Relaxed structures from a DFT study of Si substituting for Co at the coincidence interface of B20 CoSi(001) with two sheets of graphene

They can include metastable forms and reference structures, such as a clean host or a free molecule. Learned potentials proposed many of the starting structures, and made any amorphous part.

A periodic cell (Co63Si65), relaxed in r2SCAN+rVV10:
128
Lattice="0 8.7481 8.7481 8.7481 0 8.7481 8.7481 8.7481 0" pbc="T T T"
Co 5.01 5.018 0.64
Si 0.656 0.656 0.658
Co 3.743 2.85 1.538
Co 8.134 7.3 1.504
Co 10.267 8.203 2.699
Co 5.919 3.738 2.826
Co 5.885 8.087 2.85
Co 1.536 3.744 2.852
Si 5.049 5.875 2.872
Si 9.43 10.326 3.033
Co 2.85 1.536 3.745
Si 3.694 3.694 3.696
Co 2.824 5.919 3.739
Co 7.205 5.933 3.714
Si 8.05 8.074 3.693
Co 7.188 10.291 3.742
Co 5.017 0.639 5.012
Co 0.638 5.01 5.019
Co 5.014 5.015 5.016
Co 9.382 5.024 5.002
Co 5.001 9.383 5.025
Co 9.387 9.366 5.04
Si 5.875 2.87 5.051
Si 5.865 7.236 5.063
Si 10.244 7.241 5.055
Si 10.267 11.623 5.086
Co 3.738 2.825 5.92
Co 8.086 2.848 5.886
Si 2.87 5.05 5.877
Si 7.235 5.062 5.867
Co 3.712 7.205 5.935
Co 8.098 7.2 5.914
Co 12.475 7.196 5.913
Si 7.232 9.426 5.887
Si 11.627 9.425 5.889
Co 8.105 11.566 5.92
Co 5.933 3.712 7.207
Co 10.29 3.741 7.19
Si 5.062 5.865 7.237
Si 9.426 5.886 7.234
Co 5.912 8.098 7.202
Co 10.291 8.103 7.2
Co 14.654 8.113 7.186
Si 5.053 10.245 7.242
Si 13.812 10.254 7.242
Co 5.911 12.475 7.197
Co 10.293 12.472 7.208
Si 9.422 14.604 7.245
Co 1.502 8.134 7.301
Si 9.427 10.247 7.253
Co 7.3 1.503 8.136
Si 8.074 3.692 8.052
Co 2.848 5.885 8.088
Co 7.2 5.913 8.1
Co 11.565 5.918 8.107
Si 3.691 8.05 8.076
Si 8.06 8.06 8.062
Si 12.428 8.058 8.059
Co 7.198 10.291 8.105
Co 11.575 10.291 8.108
Si 8.057 12.429 8.059
Si 12.446 12.424 8.062
Co 7.184 14.654 8.115
Co 2.697 10.267 8.204
Si 10.325 3.031 9.432
Co 5.023 5.001 9.384
Co 9.365 5.038 9.389
Si 5.885 7.233 9.428
Si 14.603 7.243 9.423
Si 10.247 7.251 9.429
Co 5.038 9.388 9.367
Co 9.385 9.385 9.387
Co 13.746 9.396 9.374
Si 5.886 11.627 9.426
Si 10.25 11.609 9.431
Si 14.635 11.606 9.413
Co 9.373 13.746 9.398
Si 10.289 15.846 9.431
Si 7.24 5.053 10.246
Si 7.251 9.428 10.249
Co 8.202 2.697 10.269
Si 11.623 5.085 10.269
Co 3.74 7.189 10.292
Co 8.103 7.199 10.292
Co 12.472 7.207 10.295
Si 3.031 9.43 10.327
Si 11.608 9.43 10.252
Si 15.846 9.43 10.291
Co 8.106 11.575 10.293
Co 12.486 11.568 10.293
Si 7.24 13.813 10.256
Si 11.635 13.779 10.252
Si 9.425 5.887 11.629
Co 5.918 8.105 11.567
Co 10.291 8.107 11.576
Si 5.084 10.268 11.625
Si 9.43 10.25 11.61
Si 13.779 10.251 11.637
Co 10.291 12.486 11.569
Co 14.685 12.466 11.554
Si 9.411 14.635 11.608
Si 13.806 14.614 11.614
Si 8.058 8.057 12.43
Si 12.423 8.061 12.447
Si 8.06 12.446 12.425
Si 12.434 12.435 12.436
Si 16.8 12.443 12.441
Si 12.439 16.801 12.445
Co 7.195 5.911 12.477
Co 7.207 10.293 12.474
Co 11.567 10.291 12.488
Co 11.552 14.685 12.467
Co 9.396 9.373 13.748
Si 10.254 7.24 13.814
Si 10.25 11.635 13.781
Si 14.614 11.612 13.807
Co 13.752 13.753 13.754
Si 14.618 15.985 13.794
Si 7.243 9.422 14.605
Si 11.606 9.412 14.637
Si 11.612 13.806 14.616
Si 15.984 13.793 14.62
Co 8.113 7.184 14.656
Co 12.466 11.553 14.687
Si 9.43 10.289 15.848
Si 13.792 14.618 15.986
Si 12.443 12.44 16.802
Si 16.756 16.756 16.757

A periodic cell (C60Co48Si48), relaxed in r2SCAN+rVV10 with the first 46 atoms held:
156
Lattice="8.7486 0 0 0 8.7486 0 1.9064 1.4703 21.3063" pbc="T T T"
C 3.593 1.201 15.536
C 2.238 1.596 15.544
C 1.842 2.95 15.548
C 3.99 8.596 15.549
C 5.925 1.786 15.564
C 4.572 2.179 15.555
C 8.259 2.369 15.584
C 6.902 2.764 15.576
C 9.238 3.348 15.565
C 4.177 3.535 15.566
C 2.821 3.928 15.556
C 6.508 4.119 15.555
C 5.155 4.514 15.559
C 8.843 4.702 15.559
C 7.488 5.097 15.554
C 2.426 5.284 15.564
C 9.821 5.679 15.573
C 4.761 5.868 15.554
C 3.407 6.262 15.568
C 7.092 6.451 15.572
C 5.738 6.847 15.556
C 9.427 7.034 15.595
C 8.072 7.43 15.605
C 3.011 7.617 15.573
C 1.655 8.012 15.579
C 5.343 8.201 15.555
C 7.677 8.786 15.586
C 6.32 9.18 15.57
C 10.008 9.366 15.568
C 8.655 9.762 15.577
Co 3.533 2.921 18.769
Co 7.903 2.899 18.754
Si 2.714 5.113 18.761
Si 7.092 5.099 18.757
Co 3.523 7.294 18.759
Co 7.903 7.28 18.751
Si 2.714 9.491 18.763
Si 7.088 9.472 18.757
Si 5.713 2.848 19.348
Si 10.085 2.848 19.347
Si 5.711 7.226 19.334
Si 10.082 7.224 19.342
Co 4.875 5.074 19.566
Co 9.248 5.068 19.566
Co 4.873 9.445 19.571
Co 9.249 9.444 19.57
Co 3.856 0.488 0.421
Co 8.229 0.488 0.422
Si 2.976 2.717 0.367
Si 7.35 2.716 0.368
Co 3.856 4.863 0.42
Co 8.229 4.863 0.42
Si 2.976 7.09 0.368
Si 7.35 7.089 0.369
Co 1.656 1.4 1.707
Co 6.03 1.398 1.706
Co 1.655 5.774 1.707
Co 6.029 5.772 1.705
Si 0.788 3.544 1.754
Si 5.163 3.543 1.753
Si 0.788 7.918 1.754
Si 5.163 7.917 1.753
Si 3.796 1.354 2.562
Si 8.171 1.354 2.562
Co 2.927 3.589 2.611
Co 7.3 3.589 2.611
Si 3.796 5.728 2.562
Si 8.171 5.728 2.562
Co 2.927 7.963 2.611
Co 7.3 7.963 2.611
Si 1.609 0.535 3.94
Si 5.983 0.535 3.94
Co 0.739 2.675 3.891
Co 5.113 2.675 3.891
Si 1.61 4.91 3.94
Si 5.983 4.91 3.94
Co 0.739 7.049 3.891
Co 5.113 7.049 3.89
Si 2.975 2.722 4.749
Si 7.349 2.72 4.748
Si 2.975 7.096 4.749
Si 7.349 7.094 4.748
Co 3.842 0.492 4.796
Co 8.216 0.49 4.795
Co 3.842 4.866 4.797
Co 8.217 4.865 4.796
Co 1.667 1.401 6.081
Co 6.04 1.402 6.08
Si 0.788 3.548 6.135
Si 5.162 3.549 6.135
Co 1.669 5.776 6.082
Co 6.042 5.776 6.081
Si 0.788 7.922 6.135
Si 5.161 7.922 6.134
Si 3.801 1.346 6.946
Si 8.176 1.341 6.944
Si 8.178 5.715 6.945
Co 2.922 3.578 6.954
Co 7.294 3.575 6.952
Si 3.803 5.718 6.95
Co 7.294 7.946 6.952
Co 2.922 7.951 6.954
Co 0.78 2.66 8.24
Co 5.154 2.667 8.242
Co 0.78 7.038 8.242
Co 5.152 7.04 8.243
Si 1.622 4.884 8.472
Si 5.992 4.886 8.473
Si 1.615 9.258 8.465
Si 5.987 9.261 8.458
Si 7.371 2.624 9.044
Co 8.19 4.816 9.042
Si 7.368 6.991 9.046
Co 3.807 9.207 9.047
Co 8.177 9.189 9.041
Si 2.995 2.636 9.051
Co 3.809 4.829 9.059
Si 2.994 7.009 9.054
C 3.529 1.148 12.24
C 3.133 2.503 12.242
C 1.778 2.899 12.245
C 5.466 3.086 12.249
C 4.113 3.48 12.232
C 1.383 4.253 12.236
C 8.778 4.649 12.239
C 3.716 4.836 12.216
C 2.36 5.231 12.23
C 4.696 5.815 12.246
C 1.965 6.585 12.248
C 4.884 9.501 12.239
C 7.216 1.338 12.268
C 5.862 1.732 12.252
C 9.549 1.921 12.261
C 8.195 2.316 12.275
C 7.798 3.67 12.26
C 6.443 4.065 12.263
C 6.049 5.419 12.263
C 8.382 6.004 12.253
C 7.027 6.398 12.267
C 9.361 6.981 12.254
C 4.3 7.168 12.265
C 2.946 7.563 12.259
C 6.632 7.752 12.263
C 5.278 8.146 12.259
C 8.966 8.336 12.255
C 7.611 8.731 12.256
C 2.549 8.918 12.255
C 1.196 9.315 12.259
Si 3.523 2.019 20.865
Si 7.896 2.015 20.861
Co 2.641 4.162 20.856
Co 7.017 4.157 20.855
Si 3.523 6.395 20.861
Si 7.897 6.39 20.858
Co 2.64 8.535 20.855
Co 7.016 8.529 20.854

A periodic cell (C60Co47Si49), relaxed in r2SCAN+rVV10 with the first 46 atoms held:
156
Lattice="8.7486 0 0 0 8.7486 0 1.9064 1.4703 21.3063" pbc="T T T"
C 3.593 1.201 15.536
C 2.238 1.596 15.544
C 1.842 2.95 15.548
C 3.99 8.596 15.549
C 5.925 1.786 15.564
C 4.571 2.179 15.555
C 8.259 2.369 15.584
C 6.903 2.764 15.576
C 9.238 3.348 15.565
C 4.177 3.535 15.566
C 2.821 3.928 15.556
C 6.508 4.119 15.555
C 5.155 4.514 15.559
C 8.843 4.702 15.559
C 7.488 5.097 15.554
C 2.426 5.284 15.564
C 9.821 5.679 15.573
C 4.761 5.868 15.554
C 3.407 6.262 15.568
C 7.092 6.451 15.572
C 5.738 6.847 15.556
C 9.427 7.034 15.595
C 8.072 7.43 15.605
C 3.01 7.617 15.573
C 1.655 8.012 15.579
C 5.343 8.201 15.555
C 7.677 8.786 15.586
C 6.32 9.18 15.57
C 10.008 9.366 15.568
C 8.655 9.762 15.577
Co 3.533 2.921 18.769
Co 7.903 2.899 18.754
Si 2.714 5.113 18.761
Si 7.092 5.099 18.757
Co 3.523 7.294 18.759
Co 7.903 7.28 18.751
Si 2.715 9.491 18.763
Si 7.088 9.472 18.757
Si 5.713 2.848 19.347
Si 10.085 2.848 19.347
Si 5.711 7.226 19.334
Si 10.083 7.224 19.342
Co 4.876 5.074 19.565
Co 9.248 5.068 19.566
Co 4.873 9.445 19.571
Co 9.249 9.444 19.57
Co 3.857 0.489 0.417
Co 8.232 0.489 0.416
Si 2.977 2.718 0.363
Si 7.352 2.717 0.363
Co 3.857 4.865 0.416
Co 8.231 4.865 0.416
Si 2.978 7.09 0.364
Si 7.352 7.09 0.364
Co 1.657 1.401 1.701
Co 6.03 1.399 1.699
Si 0.792 3.547 1.747
Si 5.165 3.546 1.744
Co 1.658 5.775 1.704
Co 6.031 5.774 1.701
Si 0.791 7.918 1.748
Si 5.165 7.916 1.746
Si 8.174 1.358 2.547
Si 3.797 1.357 2.552
Co 2.93 3.592 2.606
Co 7.305 3.594 2.598
Si 3.8 5.73 2.557
Si 8.173 5.732 2.554
Co 2.932 7.96 2.605
Co 7.304 7.962 2.602
Si 1.616 0.536 3.923
Si 5.977 0.534 3.916
Co 0.74 2.679 3.885
Co 5.112 2.683 3.88
Si 1.615 4.911 3.935
Si 5.988 4.916 3.934
Co 0.744 7.047 3.887
Co 5.119 7.05 3.888
Si 2.976 2.727 4.743
Si 7.341 2.732 4.715
Si 2.978 7.091 4.741
Si 7.353 7.101 4.746
Co 3.842 0.493 4.778
Co 8.221 0.481 4.762
Co 3.849 4.87 4.796
Co 8.221 4.876 4.789
Co 6.022 1.399 6.042
Co 1.663 1.404 6.063
Si 0.797 3.565 6.141
Si 5.161 3.554 6.127
Co 1.658 5.773 6.077
Co 6.056 5.79 6.081
Si 0.793 7.925 6.129
Si 5.171 7.923 6.125
Si 8.169 1.414 6.808
Si 3.811 1.359 6.916
Co 7.302 3.586 6.913
Si 3.795 5.725 6.95
Si 8.194 5.747 6.935
Co 2.939 7.94 6.926
Co 2.925 3.577 6.956
Co 7.326 8.033 7.008
Co 5.143 7.048 8.25
Co 9.429 2.588 8.254
Co 5.165 2.656 8.252
Co 9.478 7.122 8.286
Si 5.966 4.869 8.438
Si 1.744 9.304 8.353
Si 5.934 9.26 8.407
Si 1.627 4.893 8.486
Co 8.212 4.84 9.006
Co 3.814 9.236 9.043
Si 2.987 2.661 9.076
Si 7.294 2.789 9.069
Co 3.792 4.843 9.057
Si 7.261 6.855 9.103
Si 2.979 7.035 9.067
Si 8.28 9.075 9.106
C 3.669 4.767 12.23
C 3.481 1.079 12.269
C 7.168 1.267 12.331
C 5.814 1.663 12.295
C 9.501 1.851 12.296
C 8.147 2.246 12.313
C 3.086 2.434 12.263
C 1.731 2.83 12.264
C 5.419 3.017 12.275
C 4.065 3.411 12.25
C 7.751 3.601 12.295
C 6.396 3.996 12.29
C 1.335 4.184 12.261
C 8.73 4.58 12.281
C 2.313 5.162 12.254
C 6.002 5.35 12.291
C 4.649 5.747 12.265
C 8.335 5.934 12.313
C 6.98 6.328 12.322
C 1.918 6.516 12.288
C 9.313 6.912 12.321
C 4.253 7.1 12.292
C 2.898 7.494 12.291
C 6.584 7.683 12.335
C 5.23 8.078 12.307
C 8.918 8.266 12.343
C 2.502 8.849 12.289
C 1.148 9.245 12.31
C 4.836 9.432 12.281
C 7.563 8.662 12.354
Si 3.525 2.02 20.862
Si 7.897 2.015 20.858
Co 2.643 4.163 20.854
Co 7.018 4.158 20.852
Si 3.525 6.396 20.859
Si 7.898 6.391 20.856
Co 2.642 8.535 20.854
Co 7.018 8.53 20.852

A periodic cell (C60Co47Si49), relaxed in r2SCAN+rVV10 with the first 46 atoms held:
156
Lattice="8.7486 0 0 0 8.7486 0 1.9064 1.4703 21.3063" pbc="T T T"
C 3.593 1.201 15.536
C 2.238 1.596 15.544
C 1.842 2.95 15.548
C 3.99 8.596 15.549
C 5.925 1.786 15.564
C 4.571 2.179 15.555
C 8.259 2.369 15.584
C 6.903 2.764 15.576
C 9.238 3.348 15.565
C 4.177 3.535 15.566
C 2.821 3.928 15.556
C 6.508 4.119 15.555
C 5.155 4.514 15.559
C 8.843 4.702 15.559
C 7.488 5.097 15.554
C 2.426 5.284 15.564
C 9.821 5.679 15.573
C 4.761 5.868 15.554
C 3.407 6.262 15.568
C 7.092 6.451 15.572
C 5.738 6.847 15.556
C 9.427 7.034 15.595
C 8.072 7.43 15.605
C 3.01 7.617 15.573
C 1.655 8.012 15.579
C 5.343 8.201 15.555
C 7.677 8.786 15.586
C 6.32 9.18 15.57
C 10.008 9.366 15.568
C 8.655 9.762 15.577
Co 3.533 2.921 18.769
Co 7.903 2.899 18.754
Si 2.714 5.113 18.761
Si 7.092 5.099 18.757
Co 3.523 7.294 18.759
Co 7.903 7.28 18.751
Si 2.715 9.491 18.763
Si 7.088 9.472 18.757
Si 5.713 2.848 19.347
Si 10.085 2.848 19.347
Si 5.711 7.226 19.334
Si 10.083 7.224 19.342
Co 4.876 5.074 19.565
Co 9.248 5.068 19.566
Co 4.873 9.445 19.571
Co 9.249 9.444 19.57
Co 3.857 0.487 0.414
Co 8.23 0.487 0.417
Si 2.977 2.716 0.36
Si 7.351 2.715 0.364
Co 3.857 4.863 0.415
Co 8.229 4.862 0.416
Si 2.977 7.087 0.363
Si 7.351 7.087 0.364
Co 1.655 1.398 1.7
Co 6.03 1.396 1.699
Si 0.789 3.545 1.745
Si 5.165 3.542 1.746
Co 1.655 5.772 1.702
Co 6.031 5.77 1.702
Si 0.789 7.915 1.746
Si 5.164 7.913 1.746
Si 3.799 1.354 2.546
Si 8.17 1.353 2.552
Co 2.93 3.59 2.598
Co 7.303 3.588 2.606
Si 3.798 5.728 2.553
Si 8.173 5.725 2.556
Co 2.929 7.958 2.602
Co 7.304 7.956 2.604
Si 1.601 0.529 3.915
Si 5.988 0.531 3.921
Co 0.736 2.678 3.879
Co 5.113 2.673 3.884
Si 1.612 4.911 3.933
Si 5.986 4.905 3.934
Co 0.743 7.045 3.887
Co 5.116 7.042 3.885
Si 2.965 2.727 4.715
Si 7.348 2.72 4.742
Si 2.977 7.095 4.745
Si 7.35 7.084 4.739
Co 3.845 0.475 4.761
Co 8.215 0.486 4.776
Co 3.844 4.87 4.789
Co 8.222 4.862 4.794
Co 1.645 1.391 6.041
Co 6.033 1.397 6.062
Si 0.785 3.546 6.126
Si 5.168 3.558 6.141
Co 1.682 5.782 6.081
Co 6.029 5.765 6.075
Si 0.794 7.915 6.123
Si 5.164 7.917 6.127
Si 3.791 1.408 6.808
Si 8.181 1.349 6.913
Co 2.927 3.58 6.916
Si 3.818 5.738 6.939
Si 8.167 5.716 6.945
Co 7.31 7.928 6.923
Co 7.295 3.567 6.955
Co 2.949 8.027 7.008
Co 0.787 2.644 8.248
Co 0.768 7.039 8.248
Co 5.048 2.58 8.26
Co 5.098 7.112 8.284
Si 6.114 9.295 8.346
Si 1.593 4.862 8.437
Si 1.554 9.25 8.404
Si 5.995 4.882 8.487
Co 3.83 4.837 9.024
Co 8.17 4.827 9.04
Co 8.181 9.214 9.036
Si 7.361 2.645 9.071
Si 2.912 2.782 9.074
Si 2.884 6.859 9.105
Si 7.349 7.013 9.06
Si 3.905 9.077 9.107
C 3.526 1.146 12.322
C 7.214 1.335 12.313
C 5.86 1.73 12.307
C 9.546 1.919 12.303
C 8.193 2.314 12.308
C 3.132 2.501 12.298
C 1.776 2.897 12.285
C 5.464 3.085 12.296
C 4.111 3.479 12.286
C 7.796 3.668 12.283
C 6.441 4.064 12.289
C 1.381 4.251 12.266
C 8.776 4.647 12.26
C 3.715 4.833 12.262
C 2.358 5.229 12.269
C 6.047 5.417 12.287
C 4.694 5.813 12.281
C 8.38 6.002 12.274
C 7.025 6.396 12.29
C 1.963 6.583 12.288
C 9.358 6.979 12.287
C 4.298 7.167 12.31
C 2.943 7.562 12.312
C 6.63 7.75 12.301
C 5.276 8.145 12.312
C 8.964 8.334 12.296
C 7.609 8.73 12.301
C 2.547 8.917 12.324
C 1.194 9.313 12.309
C 4.881 9.5 12.313
Si 3.523 2.018 20.861
Si 7.897 2.014 20.858
Co 2.642 4.162 20.854
Co 7.018 4.156 20.852
Si 3.524 6.394 20.858
Si 7.898 6.39 20.856
Co 2.641 8.534 20.853
Co 7.018 8.528 20.851

A periodic cell (C60Co47Si49), relaxed in r2SCAN+rVV10 with the first 46 atoms held:
156
Lattice="8.7486 0 0 0 8.7486 0 1.9064 1.4703 21.3063" pbc="T T T"
C 3.593 1.201 15.536
C 2.238 1.596 15.544
C 1.842 2.95 15.548
C 3.99 8.596 15.549
C 5.925 1.786 15.564
C 4.571 2.179 15.555
C 8.259 2.369 15.584
C 6.903 2.764 15.576
C 9.238 3.348 15.565
C 4.177 3.535 15.566
C 2.821 3.928 15.556
C 6.508 4.119 15.555
C 5.155 4.514 15.559
C 8.843 4.702 15.559
C 7.488 5.097 15.554
C 2.426 5.284 15.564
C 9.821 5.679 15.573
C 4.761 5.868 15.554
C 3.407 6.262 15.568
C 7.092 6.451 15.572
C 5.738 6.847 15.556
C 9.427 7.034 15.595
C 8.072 7.43 15.605
C 3.01 7.617 15.573
C 1.655 8.012 15.579
C 5.343 8.201 15.555
C 7.677 8.786 15.586
C 6.32 9.18 15.57
C 10.008 9.366 15.568
C 8.655 9.762 15.577
Co 3.533 2.921 18.769
Co 7.903 2.899 18.754
Si 2.714 5.113 18.761
Si 7.092 5.099 18.757
Co 3.523 7.294 18.759
Co 7.903 7.28 18.751
Si 2.715 9.491 18.763
Si 7.088 9.472 18.757
Si 5.713 2.848 19.347
Si 10.085 2.848 19.347
Si 5.711 7.226 19.334
Si 10.083 7.224 19.342
Co 4.876 5.074 19.565
Co 9.248 5.068 19.566
Co 4.873 9.445 19.571
Co 9.249 9.444 19.57
Co 3.853 0.49 0.417
Co 8.228 0.49 0.417
Si 2.974 2.716 0.363
Si 7.349 2.716 0.364
Co 3.854 4.864 0.415
Co 8.229 4.863 0.414
Si 2.975 7.09 0.364
Si 7.349 7.09 0.363
Co 1.653 1.4 1.705
Co 6.026 1.399 1.702
Si 0.786 3.543 1.748
Si 5.16 3.542 1.745
Co 1.652 5.774 1.7
Co 6.025 5.772 1.698
Si 0.788 7.92 1.748
Si 5.16 7.919 1.745
Si 8.169 5.731 2.546
Si 3.795 1.355 2.557
Si 8.168 1.357 2.554
Co 2.926 3.586 2.604
Co 7.299 3.588 2.602
Si 3.792 5.73 2.551
Co 2.925 7.965 2.607
Co 7.299 7.967 2.598
Si 1.607 0.535 3.935
Si 5.981 0.54 3.932
Co 0.737 2.672 3.887
Co 5.111 2.675 3.888
Si 1.609 4.909 3.923
Si 5.97 4.907 3.916
Co 0.733 7.051 3.885
Co 5.105 7.055 3.88
Si 2.97 2.716 4.741
Si 7.345 2.725 4.745
Si 2.968 7.099 4.744
Si 7.333 7.104 4.715
Co 3.841 0.494 4.795
Co 8.213 0.5 4.788
Co 3.834 4.867 4.778
Co 8.213 4.854 4.762
Co 6.012 5.771 6.042
Co 1.647 1.397 6.075
Co 6.047 1.414 6.079
Si 0.783 3.549 6.129
Si 5.162 3.547 6.123
Co 1.653 5.776 6.065
Si 0.787 7.936 6.142
Si 5.152 7.926 6.125
Si 8.159 5.785 6.81
Si 3.784 1.351 6.945
Si 8.184 1.37 6.933
Co 2.928 3.567 6.926
Si 3.8 5.729 6.92
Co 7.292 7.956 6.914
Co 7.314 3.657 7.009
Co 2.915 7.948 6.956
Co 5.133 2.672 8.248
Co 5.15 7.027 8.25
Co 9.465 2.743 8.284
Co 9.418 6.96 8.259
Si 1.733 4.927 8.358
Si 5.919 4.883 8.411
Si 5.953 9.241 8.431
Si 1.612 9.264 8.481
Co 3.781 9.221 9.044
Co 8.194 9.208 9.003
Si 7.25 2.479 9.098
Si 2.967 2.658 9.063
Si 8.267 4.7 9.11
Co 3.8 4.856 9.061
Si 2.976 7.035 9.079
Si 7.276 7.157 9.071
C 3.759 4.795 12.234
C 3.572 1.108 12.252
C 7.259 1.297 12.32
C 5.905 1.692 12.286
C 9.592 1.88 12.312
C 8.238 2.276 12.341
C 3.176 2.463 12.266
C 1.822 2.858 12.29
C 5.509 3.045 12.28
C 4.156 3.44 12.253
C 7.842 3.629 12.345
C 6.487 4.024 12.31
C 1.426 4.213 12.299
C 8.82 4.608 12.33
C 2.403 5.191 12.267
C 6.093 5.378 12.284
C 4.739 5.775 12.252
C 8.426 5.963 12.318
C 7.071 6.357 12.3
C 2.009 6.545 12.281
C 9.403 6.941 12.3
C 4.344 7.128 12.265
C 2.989 7.523 12.268
C 6.675 7.712 12.289
C 5.321 8.106 12.267
C 9.009 8.296 12.3
C 7.654 8.691 12.307
C 2.592 8.878 12.268
C 1.239 9.275 12.292
C 4.927 9.46 12.252
Si 3.522 2.02 20.863
Si 7.895 2.015 20.859
Co 2.641 4.162 20.854
Co 7.016 4.157 20.852
Si 3.523 6.395 20.858
Si 7.895 6.39 20.855
Co 2.64 8.536 20.854
Co 7.015 8.53 20.852

A periodic cell (C60Co47Si49), relaxed in r2SCAN+rVV10 with the first 46 atoms held:
156
Lattice="8.7486 0 0 0 8.7486 0 1.9064 1.4703 21.3063" pbc="T T T"
C 3.593 1.201 15.536
C 2.238 1.596 15.544
C 1.842 2.95 15.548
C 3.99 8.596 15.549
C 5.925 1.786 15.564
C 4.571 2.179 15.555
C 8.259 2.369 15.584
C 6.903 2.764 15.576
C 9.238 3.348 15.565
C 4.177 3.535 15.566
C 2.821 3.928 15.556
C 6.508 4.119 15.555
C 5.155 4.514 15.559
C 8.843 4.702 15.559
C 7.488 5.097 15.554
C 2.426 5.284 15.564
C 9.821 5.679 15.573
C 4.761 5.868 15.554
C 3.407 6.262 15.568
C 7.092 6.451 15.572
C 5.738 6.847 15.556
C 9.427 7.034 15.595
C 8.072 7.43 15.605
C 3.01 7.617 15.573
C 1.655 8.012 15.579
C 5.343 8.201 15.555
C 7.677 8.786 15.586
C 6.32 9.18 15.57
C 10.008 9.366 15.568
C 8.655 9.762 15.577
Co 3.533 2.921 18.769
Co 7.903 2.899 18.754
Si 2.714 5.113 18.761
Si 7.092 5.099 18.757
Co 3.523 7.294 18.759
Co 7.903 7.28 18.751
Si 2.715 9.491 18.763
Si 7.088 9.472 18.757
Si 5.713 2.848 19.347
Si 10.085 2.848 19.347
Si 5.711 7.226 19.334
Si 10.083 7.224 19.342
Co 4.876 5.074 19.565
Co 9.248 5.068 19.566
Co 4.873 9.445 19.571
Co 9.249 9.444 19.57
Co 3.857 0.489 0.415
Co 8.229 0.489 0.417
Si 2.976 2.716 0.361
Si 7.35 2.715 0.363
Co 3.857 4.863 0.412
Co 8.229 4.863 0.415
Si 2.977 7.089 0.362
Si 7.35 7.089 0.364
Co 1.655 1.4 1.702
Co 6.03 1.398 1.702
Si 0.788 3.542 1.745
Si 5.163 3.541 1.745
Co 1.653 5.773 1.698
Co 6.029 5.771 1.698
Si 0.789 7.92 1.744
Si 5.165 7.918 1.745
Si 3.798 5.73 2.544
Si 3.797 1.356 2.553
Si 8.172 1.353 2.555
Co 2.928 3.586 2.6
Co 7.303 3.584 2.603
Si 8.169 5.729 2.55
Co 2.929 7.966 2.597
Co 7.302 7.964 2.605
Si 1.611 0.539 3.931
Si 5.985 0.533 3.932
Co 0.742 2.674 3.886
Co 5.115 2.67 3.885
Si 1.6 4.906 3.914
Si 5.987 4.908 3.92
Co 5.111 7.05 3.883
Co 0.734 7.054 3.878
Si 2.975 2.724 4.743
Si 7.348 2.713 4.738
Si 2.963 7.104 4.713
Si 7.347 7.097 4.741
Co 3.843 0.499 4.787
Co 8.22 0.491 4.792
Co 3.843 4.853 4.76
Co 8.213 4.864 4.775
Co 1.643 5.77 6.039
Co 1.679 1.411 6.077
Co 6.026 1.394 6.073
Si 0.792 3.544 6.12
Si 5.163 3.547 6.126
Co 6.031 5.775 6.062
Si 0.783 7.924 6.124
Si 5.166 7.935 6.139
Si 3.79 5.786 6.807
Si 8.164 1.346 6.941
Si 3.816 1.372 6.933
Co 7.308 3.562 6.922
Si 8.181 5.727 6.914
Co 2.925 7.958 6.912
Co 2.947 3.658 7.004
Co 7.293 7.942 6.953
Co 0.765 2.667 8.243
Co 0.785 7.026 8.249
Co 5.098 2.747 8.284
Co 5.045 6.958 8.26
Si 1.554 4.881 8.402
Si 6.114 4.925 8.352
Si 1.587 9.242 8.434
Si 5.99 9.264 8.474
Co 8.186 4.846 9.04
Co 3.829 9.222 9.01
Co 8.159 9.205 9.035
Si 2.881 2.491 9.098
Si 7.351 2.648 9.056
Si 3.9 4.707 9.111
Si 7.356 7.021 9.074
Si 2.91 7.168 9.071
C 3.526 1.155 12.304
C 7.213 1.344 12.289
C 5.859 1.739 12.297
C 9.546 1.927 12.288
C 8.193 2.323 12.294
C 3.131 2.51 12.321
C 1.776 2.906 12.301
C 5.463 3.093 12.32
C 4.109 3.488 12.343
C 7.796 3.677 12.289
C 6.441 4.072 12.314
C 1.381 4.26 12.295
C 8.775 4.656 12.276
C 3.714 4.842 12.345
C 2.359 5.238 12.322
C 6.046 5.426 12.32
C 4.692 5.821 12.338
C 8.38 6.011 12.285
C 7.024 6.405 12.299
C 1.963 6.592 12.308
C 9.358 6.988 12.288
C 4.298 7.175 12.328
C 2.943 7.571 12.318
C 6.629 7.759 12.291
C 5.275 8.153 12.302
C 8.963 8.342 12.274
C 7.608 8.738 12.274
C 2.547 8.925 12.302
C 1.194 9.322 12.285
C 4.881 9.508 12.291
Si 3.523 2.02 20.862
Si 7.897 2.015 20.858
Co 2.642 4.162 20.853
Co 7.018 4.157 20.852
Si 3.523 6.394 20.857
Si 7.897 6.39 20.854
Co 2.64 8.535 20.853
Co 7.017 8.53 20.851
